Relaxed structures: Fm-3m CaF2(111) on I4/mmm Bi2O2Se(112)

6 cells of CaF2(111) on 2 of Bi2O2Se(112), with [1-21] along [11-1]; the film is strained by +0.8% and −4.6% in the plane and +2.1% along its normal. The learned potential PET-MAD placed the film on the substrate, for up to three pairs of terminations. DFT then relaxed up to 6 Å on each side of the interface, with the rest of the substrate held and the rest of the film rigid, and the same atoms of each slab alone.

The interface (36 Bi, 36 Ca, 72 F, 36 O and 18 Se atoms), relaxed in r2SCAN+rVV10:
198
Lattice="0 6.7008 0 -10.987 0 0 0 0 53.76" pbc="T T F"
Bi -8.242 0.804 6.628
Bi -2.749 0.804 6.628
Se -5.501 2.231 6.989
Se -0.007 2.231 6.989
O -9.552 5.794 6.966
O -6.933 5.794 6.965
O -4.059 5.794 6.966
O -1.439 5.794 6.965
Bi -8.243 4.15 7.601
Bi -2.75 4.15 7.601
Bi -5.495 6.309 8.552
Bi -0.002 6.309 8.552
Se -8.241 1.183 9.353
Se -2.748 1.183 9.353
O -9.591 4.517 9.371
O -6.894 4.517 9.369
O -4.098 4.517 9.371
O -1.4 4.517 9.369
Bi -5.492 2.854 10.055
Bi 0.001 2.854 10.055
Bi -8.24 5.119 11.15
Bi -2.747 5.119 11.15
Se -5.494 0.055 11.886
Se 0 0.055 11.886
O -9.614 3.405 11.886
O -6.867 3.405 11.886
O -4.12 3.405 11.886
O -1.373 3.405 11.886
Bi -8.24 1.692 12.622
Bi -2.747 1.692 12.622
Bi -5.494 3.993 13.656
Bi 0 3.993 13.656
O -9.614 2.279 14.391
O -6.867 2.279 14.391
O -4.12 2.279 14.391
O -1.373 2.279 14.391
Se -8.24 5.63 14.391
Se -2.747 5.63 14.391
Bi -5.494 0.566 15.127
Bi 0 0.566 15.127
Bi -8.24 2.867 16.161
Bi -2.747 2.867 16.161
O -9.614 1.153 16.897
O -6.867 1.153 16.897
O -4.12 1.153 16.897
O -1.373 1.153 16.897
Se -5.494 4.504 16.897
Se 0 4.504 16.897
Bi -8.24 6.141 17.632
Bi -2.747 6.141 17.632
Bi -5.494 1.741 18.666
Bi 0 1.741 18.666
O -9.614 0.027 19.402
O -6.867 0.027 19.402
O -4.12 0.027 19.402
O -1.373 0.027 19.402
Se -8.24 3.378 19.402
Se -2.747 3.378 19.402
Bi -5.494 5.015 20.138
Bi 0 5.015 20.138
Bi -8.24 0.615 21.172
Bi -2.747 0.615 21.172
Se -5.494 2.252 21.907
Se 0 2.252 21.907
O -9.614 5.602 21.907
O -6.867 5.602 21.907
O -4.12 5.602 21.907
O -1.373 5.602 21.907
Bi -8.229 3.93 22.627
Bi -2.758 3.929 22.628
Bi -0.001 6.181 23.724
Bi -5.493 6.155 23.76
Se -8.227 1.13 24.398
Se -2.755 1.107 24.357
O -9.593 4.517 24.417
O -6.896 4.487 24.436
O -1.398 4.513 24.441
O -4.088 4.476 24.463
Bi -10.982 2.781 25.173
Bi -5.513 2.714 25.318
Bi -2.775 4.839 26.23
Bi -8.219 4.892 26.215
Se -5.514 0.027 26.815
Se -10.953 0.099 26.847
O -1.426 3.197 26.826
O -9.576 3.251 26.811
O -6.948 3.242 26.891
O -4.049 3.187 26.928
Bi -2.687 1.448 27.083
Bi -8.329 1.512 27.127
F -7.77 5.38 29.308
F -3.892 5.364 29.413
F -9.448 2.039 29.475
F -2.212 2.036 29.469
F -5.877 2.066 29.514
F -0.394 5.319 29.614
Ca -5.833 6.517 30.083
Ca -7.647 3.193 30.315
Ca -4.063 3.187 30.257
Ca -0.337 3.154 30.252
Ca -9.543 6.467 30.29
Ca -2.172 6.442 30.396
F -5.854 4.375 31.048
F -7.675 0.882 31.062
F -4.021 0.916 31.065
F -0.356 0.958 31.095
F -2.209 4.223 31.145
F -9.481 4.272 31.117
F -7.652 3.1 32.628
F -4.057 3.1 32.624
F -0.342 3.101 32.644
F -9.523 6.45 32.639
F -5.842 6.459 32.633
F -2.181 6.446 32.672
Ca -7.665 0.874 33.432
Ca -4.04 0.886 33.445
Ca -0.346 0.89 33.473
Ca -9.508 4.229 33.467
Ca -2.191 4.21 33.472
Ca -5.846 4.259 33.455
F -9.495 2.014 34.27
F -5.854 2.022 34.28
F -2.195 2.013 34.268
F -7.683 5.366 34.272
F -4.013 5.363 34.276
F -0.354 5.36 34.278
F -7.679 0.832 35.829
F -4.016 0.832 35.829
F -0.354 0.832 35.829
F -9.51 4.183 35.829
F -5.848 4.183 35.829
F -2.185 4.183 35.829
Ca -9.51 1.971 36.648
Ca -5.848 1.971 36.648
Ca -2.186 1.971 36.648
Ca -7.679 5.322 36.648
Ca -4.017 5.322 36.648
Ca -0.354 5.322 36.648
F -7.679 3.11 37.465
F -4.016 3.11 37.465
F -0.354 3.11 37.465
F -9.51 6.46 37.465
F -5.848 6.46 37.465
F -2.185 6.46 37.465
F -9.51 1.949 39.03
F -5.848 1.949 39.03
F -2.185 1.949 39.03
F -7.679 5.3 39.03
F -4.016 5.3 39.03
F -0.354 5.3 39.03
Ca -7.679 3.088 39.848
Ca -4.017 3.088 39.848
Ca -0.354 3.088 39.848
Ca -9.51 6.438 39.848
Ca -5.848 6.438 39.848
Ca -2.186 6.438 39.848
F -7.679 0.876 40.666
F -4.016 0.876 40.666
F -0.354 0.876 40.666
F -9.51 4.227 40.666
F -5.848 4.227 40.666
F -2.185 4.227 40.666
F -7.679 3.05 42.228
F -4.017 3.05 42.228
F -0.354 3.05 42.228
F -9.51 6.4 42.228
F -5.848 6.4 42.228
F -2.186 6.4 42.228
Ca -7.681 0.832 43.054
Ca -4.019 0.832 43.054
Ca -0.357 0.832 43.054
Ca -9.512 4.182 43.054
Ca -5.85 4.182 43.054
Ca -2.188 4.182 43.054
F -9.51 1.964 43.87
F -5.848 1.964 43.87
F -2.185 1.964 43.87
F -7.679 5.315 43.87
F -4.017 5.315 43.87
F -0.354 5.315 43.87
F -7.675 0.781 45.41
F -4.013 0.781 45.41
F -0.351 0.781 45.41
F -9.507 4.131 45.41
F -5.844 4.131 45.41
F -2.182 4.131 45.41
Ca -9.508 1.917 46.235
Ca -5.846 1.917 46.235
Ca -2.183 1.917 46.235
Ca -7.677 5.267 46.235
Ca -4.015 5.267 46.235
Ca -0.352 5.267 46.235
F -7.676 3.028 47.085
F -4.014 3.028 47.085
F -0.351 3.028 47.085
F -9.507 6.378 47.085
F -5.845 6.378 47.085
F -2.182 6.378 47.085

The strained slab of Fm-3m CaF2(111) alone (36 Ca and 72 F atoms), relaxed in r2SCAN+rVV10:
108
Lattice="0 6.7008 0 -10.987 0 0 0 0 30.72" pbc="T T F"
F -9.506 2.042 6.548
F -5.844 2.042 6.548
F -2.182 2.042 6.548
F -7.675 5.393 6.547
F -4.013 5.392 6.549
F -0.35 5.393 6.548
Ca -7.675 3.156 7.385
Ca -4.013 3.156 7.385
Ca -0.351 3.155 7.385
Ca -9.507 6.506 7.385
Ca -5.845 6.506 7.386
Ca -2.182 6.506 7.385
F -7.676 0.942 8.207
F -4.013 0.941 8.207
F -0.35 0.942 8.207
F -9.507 4.292 8.207
F -5.844 4.292 8.207
F -2.182 4.292 8.207
F -7.676 3.109 9.746
F -4.013 3.109 9.745
F -0.351 3.109 9.746
F -9.507 6.46 9.746
F -5.844 6.46 9.746
F -2.182 6.46 9.746
Ca -7.676 0.891 10.566
Ca -4.013 0.891 10.566
Ca -0.351 0.891 10.566
Ca -9.507 4.241 10.566
Ca -5.845 4.241 10.566
Ca -2.182 4.241 10.566
F -9.507 2.023 11.384
F -5.845 2.023 11.384
F -2.182 2.023 11.384
F -7.676 5.374 11.384
F -4.013 5.374 11.384
F -0.351 5.374 11.384
F -7.675 0.841 12.94
F -4.013 0.841 12.94
F -0.351 0.841 12.94
F -9.507 4.191 12.94
F -5.844 4.191 12.94
F -2.182 4.191 12.94
Ca -9.507 1.98 13.759
Ca -5.845 1.98 13.759
Ca -2.182 1.98 13.759
Ca -7.676 5.33 13.759
Ca -4.013 5.33 13.759
Ca -0.351 5.33 13.759
F -7.675 3.118 14.577
F -4.013 3.118 14.577
F -0.351 3.118 14.577
F -9.507 6.469 14.577
F -5.844 6.469 14.577
F -2.182 6.469 14.577
F -9.507 1.958 16.141
F -5.844 1.958 16.141
F -2.182 1.958 16.141
F -7.675 5.308 16.141
F -4.013 5.308 16.141
F -0.351 5.308 16.141
Ca -7.676 3.096 16.96
Ca -4.013 3.096 16.96
Ca -0.351 3.096 16.96
Ca -9.507 6.447 16.96
Ca -5.845 6.447 16.96
Ca -2.182 6.447 16.96
F -7.675 0.885 17.777
F -4.013 0.885 17.777
F -0.351 0.885 17.777
F -9.507 4.235 17.777
F -5.844 4.235 17.777
F -2.182 4.235 17.777
F -7.676 3.058 19.339
F -4.013 3.058 19.339
F -0.351 3.058 19.339
F -9.507 6.409 19.339
F -5.845 6.409 19.339
F -2.182 6.409 19.339
Ca -7.678 0.84 20.165
Ca -4.016 0.84 20.165
Ca -0.353 0.84 20.165
Ca -9.509 4.191 20.165
Ca -5.847 4.191 20.165
Ca -2.184 4.191 20.165
F -9.507 1.973 20.982
F -5.845 1.973 20.982
F -2.182 1.973 20.982
F -7.676 5.323 20.982
F -4.013 5.323 20.982
F -0.351 5.323 20.982
F -7.672 0.789 22.522
F -4.01 0.789 22.522
F -0.347 0.789 22.522
F -9.503 4.14 22.522
F -5.841 4.14 22.522
F -2.179 4.14 22.522
Ca -9.505 1.925 23.347
Ca -5.843 1.925 23.347
Ca -2.18 1.925 23.347
Ca -7.674 5.276 23.347
Ca -4.011 5.276 23.347
Ca -0.349 5.276 23.347
F -7.673 3.036 24.196
F -4.01 3.036 24.196
F -0.348 3.036 24.196
F -9.504 6.386 24.196
F -5.841 6.386 24.196
F -2.179 6.386 24.196
